Relaxed surfaces of Y3Zr2N4 (P-3m1)

Miller indices refer to the conventional cell with roughly a = 3.4 Å, c = 14.1 Å. A slab's termination, or an adsorbate's site, needn't be the most stable one. Unless it was free, the lattice is the bulk crystal's, which may come from another functional.

A (0001) slab (4 N, 3 Y and 2 Zr atoms), relaxed in RPBE:
9
Lattice="3.3436 0 0 -1.6718 2.8957 0 0 0 26.1318" pbc="T T F"
Y 1.672 0.965 7.592
N 0 0 9.025
Zr 0 1.93 10.269
N 1.672 0.965 11.608
Y 0 0 13.066
N 0 1.93 14.524
Zr 1.672 0.965 15.863
N 0 0 17.107
Y 0 1.93 18.539

A (0001) slab with N added as an adsorbate (13 N, 9 Y and 6 Zr atoms), relaxed in RPBE with the first 18 atoms held:
28
Lattice="0 5.7913 0 -5.0154 2.8957 0 0 0 26.1318" pbc="T T F"
Y -1.672 0.965 6.342
Y -3.344 3.861 6.342
Y 0 3.861 6.342
N 0 0 7.775
N -1.672 2.896 7.775
N -3.344 5.791 7.775
Zr -3.344 1.93 9.019
Zr 0 1.93 9.019
Zr -1.672 4.826 9.019
N -1.672 0.965 10.358
N -3.344 3.861 10.358
N 0 3.861 10.358
Y 0 0 11.816
Y -1.672 2.896 11.816
Y -3.344 5.791 11.816
N -3.344 1.93 13.274
N 0 1.93 13.274
N -1.672 4.826 13.274
Zr -1.671 0.965 14.569
Zr -3.344 3.861 14.612
Zr 0 3.861 14.612
N -0.036 0.021 15.841
N -1.672 2.855 15.84
N -3.309 5.811 15.84
Y -3.289 1.899 17.381
Y -0.056 1.898 17.382
Y -1.672 4.891 17.382
N -1.673 0.966 18.454

A (0001) slab with N added as an adsorbate (13 N, 9 Y and 6 Zr atoms), relaxed in RPBE with the first 18 atoms held:
28
Lattice="0 5.7913 0 -5.0154 2.8957 0 0 0 26.1318" pbc="T T F"
Y -1.672 0.965 6.342
Y -3.344 3.861 6.342
Y 0 3.861 6.342
N 0 0 7.775
N -1.672 2.896 7.775
N -3.344 5.791 7.775
Zr -3.344 1.93 9.019
Zr 0 1.93 9.019
Zr -1.672 4.826 9.019
N -1.672 0.965 10.358
N -3.344 3.861 10.358
N 0 3.861 10.358
Y 0 0 11.816
Y -1.672 2.896 11.816
Y -3.344 5.791 11.816
N -3.344 1.93 13.274
N 0 1.93 13.274
N -1.672 4.826 13.274
Zr -1.686 0.973 14.617
Zr 0 3.845 14.617
Zr -3.33 3.869 14.617
N 0 0 15.748
N -1.672 2.896 15.857
N -3.344 5.791 15.857
Y 0 1.857 17.41
Y -3.407 1.967 17.41
Y -1.608 4.863 17.41
N 0 0 18.548

A (0001) slab with C added as an adsorbate (1 C, 12 N, 9 Y and 6 Zr atoms), relaxed in RPBE with the first 18 atoms held:
28
Lattice="0 5.7913 0 -5.0154 2.8957 0 0 0 26.1318" pbc="T T F"
Y -1.672 0.965 6.342
Y -3.344 3.861 6.342
Y 0 3.861 6.342
N 0 0 7.775
N -1.672 2.896 7.775
N -3.344 5.791 7.775
Zr -3.344 1.93 9.019
Zr 0 1.93 9.019
Zr -1.672 4.826 9.019
N -1.672 0.965 10.358
N -3.344 3.861 10.358
N 0 3.861 10.358
Y 0 0 11.816
Y -1.672 2.896 11.816
Y -3.344 5.791 11.816
N -3.344 1.93 13.274
N 0 1.93 13.274
N -1.672 4.826 13.274
Zr -1.672 0.965 14.588
Zr -3.344 3.861 14.618
Zr 0 3.861 14.618
N -0.022 0.013 15.819
N -1.671 2.871 15.818
N -3.322 5.803 15.818
Y -3.324 1.919 17.388
Y -0.021 1.919 17.387
Y -1.672 4.85 17.387
C -1.672 0.965 18.562

A (0001) slab with C added as an adsorbate (1 C, 12 N, 9 Y and 6 Zr atoms), relaxed in RPBE with the first 18 atoms held:
28
Lattice="0 5.7913 0 -5.0154 2.8957 0 0 0 26.1318" pbc="T T F"
Y -1.672 0.965 6.342
Y -3.344 3.861 6.342
Y 0 3.861 6.342
N 0 0 7.775
N -1.672 2.896 7.775
N -3.344 5.791 7.775
Zr -3.344 1.93 9.019
Zr 0 1.93 9.019
Zr -1.672 4.826 9.019
N -1.672 0.965 10.358
N -3.344 3.861 10.358
N 0 3.861 10.358
Y 0 0 11.816
Y -1.672 2.896 11.816
Y -3.344 5.791 11.816
N -3.344 1.93 13.274
N 0 1.93 13.274
N -1.672 4.826 13.274
Zr -1.677 0.968 14.614
Zr -3.338 3.864 14.614
Zr 0 3.855 14.614
N 0 0 15.756
N -1.672 2.896 15.86
N -3.344 5.791 15.86
Y -3.365 1.943 17.389
Y 0 1.906 17.388
Y -1.65 4.838 17.388
C -0.001 0 18.623

A (0001) slab with O added as an adsorbate (12 N, 1 O, 9 Y and 6 Zr atoms), relaxed in RPBE with the first 18 atoms held:
28
Lattice="0 5.7913 0 -5.0154 2.8957 0 0 0 26.1318" pbc="T T F"
Y -1.672 0.965 6.342
Y -3.344 3.861 6.342
Y 0 3.861 6.342
N 0 0 7.775
N -1.672 2.896 7.775
N -3.344 5.791 7.775
Zr -3.344 1.93 9.019
Zr 0 1.93 9.019
Zr -1.672 4.826 9.019
N -1.672 0.965 10.358
N -3.344 3.861 10.358
N 0 3.861 10.358
Y 0 0 11.816
Y -1.672 2.896 11.816
Y -3.344 5.791 11.816
N -3.344 1.93 13.274
N 0 1.93 13.274
N -1.672 4.826 13.274
Zr -1.672 0.965 14.575
Zr -3.343 3.861 14.604
Zr 0 3.861 14.604
N -0.032 0.018 15.864
N -1.672 2.859 15.864
N -3.312 5.809 15.864
Y -3.286 1.897 17.345
Y -0.057 1.897 17.345
Y -1.672 4.892 17.345
O -1.672 0.965 18.452

A (0001) slab with O added as an adsorbate (12 N, 1 O, 9 Y and 6 Zr atoms), relaxed in RPBE with the first 18 atoms held:
28
Lattice="0 5.7913 0 -5.0154 2.8957 0 0 0 26.1318" pbc="T T F"
Y -1.672 0.965 6.342
Y -3.344 3.861 6.342
Y 0 3.861 6.342
N 0 0 7.775
N -1.672 2.896 7.775
N -3.344 5.791 7.775
Zr -3.344 1.93 9.019
Zr 0 1.93 9.019
Zr -1.672 4.826 9.019
N -1.672 0.965 10.358
N -3.344 3.861 10.358
N 0 3.861 10.358
Y 0 0 11.816
Y -1.672 2.896 11.816
Y -3.344 5.791 11.816
N -3.344 1.93 13.274
N 0 1.93 13.274
N -1.672 4.826 13.274
Zr -1.692 0.977 14.62
Zr 0 3.837 14.62
Zr -3.323 3.873 14.62
N 0 0 15.777
N -1.672 2.896 15.855
N -3.344 5.792 15.855
Y 0 1.85 17.375
Y -3.414 1.971 17.374
Y -1.602 4.867 17.375
O 0 0 18.556

A (0001) slab with H added as an adsorbate (1 H, 12 N, 9 Y and 6 Zr atoms), relaxed in RPBE with the first 18 atoms held:
28
Lattice="0 5.7913 0 -5.0154 2.8957 0 0 0 26.1318" pbc="T T F"
Y -1.672 0.965 6.342
Y -3.344 3.861 6.342
Y 0 3.861 6.342
N 0 0 7.775
N -1.672 2.896 7.775
N -3.344 5.791 7.775
Zr -3.344 1.93 9.019
Zr 0 1.93 9.019
Zr -1.672 4.826 9.019
N -1.672 0.965 10.358
N -3.344 3.861 10.358
N 0 3.861 10.358
Y 0 0 11.816
Y -1.672 2.896 11.816
Y -3.344 5.791 11.816
N -3.344 1.93 13.274
N 0 1.93 13.274
N -1.672 4.826 13.274
Zr -1.672 0.965 14.609
Zr -3.343 3.861 14.609
Zr 0 3.86 14.609
N -0.016 0.009 15.86
N -1.672 2.876 15.861
N -3.326 5.801 15.861
Y -3.333 1.924 17.289
Y -0.01 1.924 17.288
Y -1.672 4.838 17.288
H -1.674 0.967 18.391

A (0001) slab with H added as an adsorbate (1 H, 12 N, 9 Y and 6 Zr atoms), relaxed in RPBE with the first 18 atoms held:
28
Lattice="0 5.7913 0 -5.0154 2.8957 0 0 0 26.1318" pbc="T T F"
Y -1.672 0.965 6.342
Y -3.344 3.861 6.342
Y 0 3.861 6.342
N 0 0 7.775
N -1.672 2.896 7.775
N -3.344 5.791 7.775
Zr -3.344 1.93 9.019
Zr 0 1.93 9.019
Zr -1.672 4.826 9.019
N -1.672 0.965 10.358
N -3.344 3.861 10.358
N 0 3.861 10.358
Y 0 0 11.816
Y -1.672 2.896 11.816
Y -3.344 5.791 11.816
N -3.344 1.93 13.274
N 0 1.93 13.274
N -1.672 4.826 13.274
Zr -1.686 0.973 14.611
Zr 0 3.845 14.611
Zr -3.33 3.869 14.611
N 0 0 15.835
N -1.672 2.896 15.859
N -3.344 5.791 15.859
Y 0 1.885 17.308
Y -3.384 1.954 17.308
Y -1.632 4.849 17.308
H -0.001 0.001 18.559

A (0001) slab with OH added as an adsorbate (1 H, 12 N, 1 O, 9 Y and 6 Zr atoms), relaxed in RPBE with the first 18 atoms held:
29
Lattice="0 5.7913 0 -5.0154 2.8957 0 0 0 26.1318" pbc="T T F"
Y -1.672 0.965 6.342
Y -3.344 3.861 6.342
Y 0 3.861 6.342
N 0 0 7.775
N -1.672 2.896 7.775
N -3.344 5.791 7.775
Zr -3.344 1.93 9.019
Zr 0 1.93 9.019
Zr -1.672 4.826 9.019
N -1.672 0.965 10.358
N -3.344 3.861 10.358
N 0 3.861 10.358
Y 0 0 11.816
Y -1.672 2.896 11.816
Y -3.344 5.791 11.816
N -3.344 1.93 13.274
N 0 1.93 13.274
N -1.672 4.826 13.274
Zr -1.672 0.965 14.6
Zr -3.344 3.861 14.607
Zr 0 3.861 14.607
N -0.013 0.007 15.875
N -1.672 2.881 15.875
N -3.331 5.799 15.875
Y -3.309 1.91 17.291
Y -0.035 1.91 17.291
Y -1.672 4.866 17.291
O -1.672 0.965 18.69
H -1.672 0.965 19.66

A (0001) slab with OH added as an adsorbate (1 H, 12 N, 1 O, 9 Y and 6 Zr atoms), relaxed in RPBE with the first 18 atoms held:
29
Lattice="0 5.7913 0 -5.0154 2.8957 0 0 0 26.1318" pbc="T T F"
Y -1.672 0.965 6.342
Y -3.344 3.861 6.342
Y 0 3.861 6.342
N 0 0 7.775
N -1.672 2.896 7.775
N -3.344 5.791 7.775
Zr -3.344 1.93 9.019
Zr 0 1.93 9.019
Zr -1.672 4.826 9.019
N -1.672 0.965 10.358
N -3.344 3.861 10.358
N 0 3.861 10.358
Y 0 0 11.816
Y -1.672 2.896 11.816
Y -3.344 5.791 11.816
N -3.344 1.93 13.274
N 0 1.93 13.274
N -1.672 4.826 13.274
Zr -1.685 0.973 14.614
Zr -0.001 3.847 14.614
Zr -3.331 3.869 14.614
N 0 0.001 15.844
N -1.672 2.896 15.854
N -3.344 5.792 15.854
Y -3.376 1.95 17.301
Y 0 1.895 17.299
Y -1.64 4.845 17.301
O 0 0.002 18.718
H 0 0.013 19.687
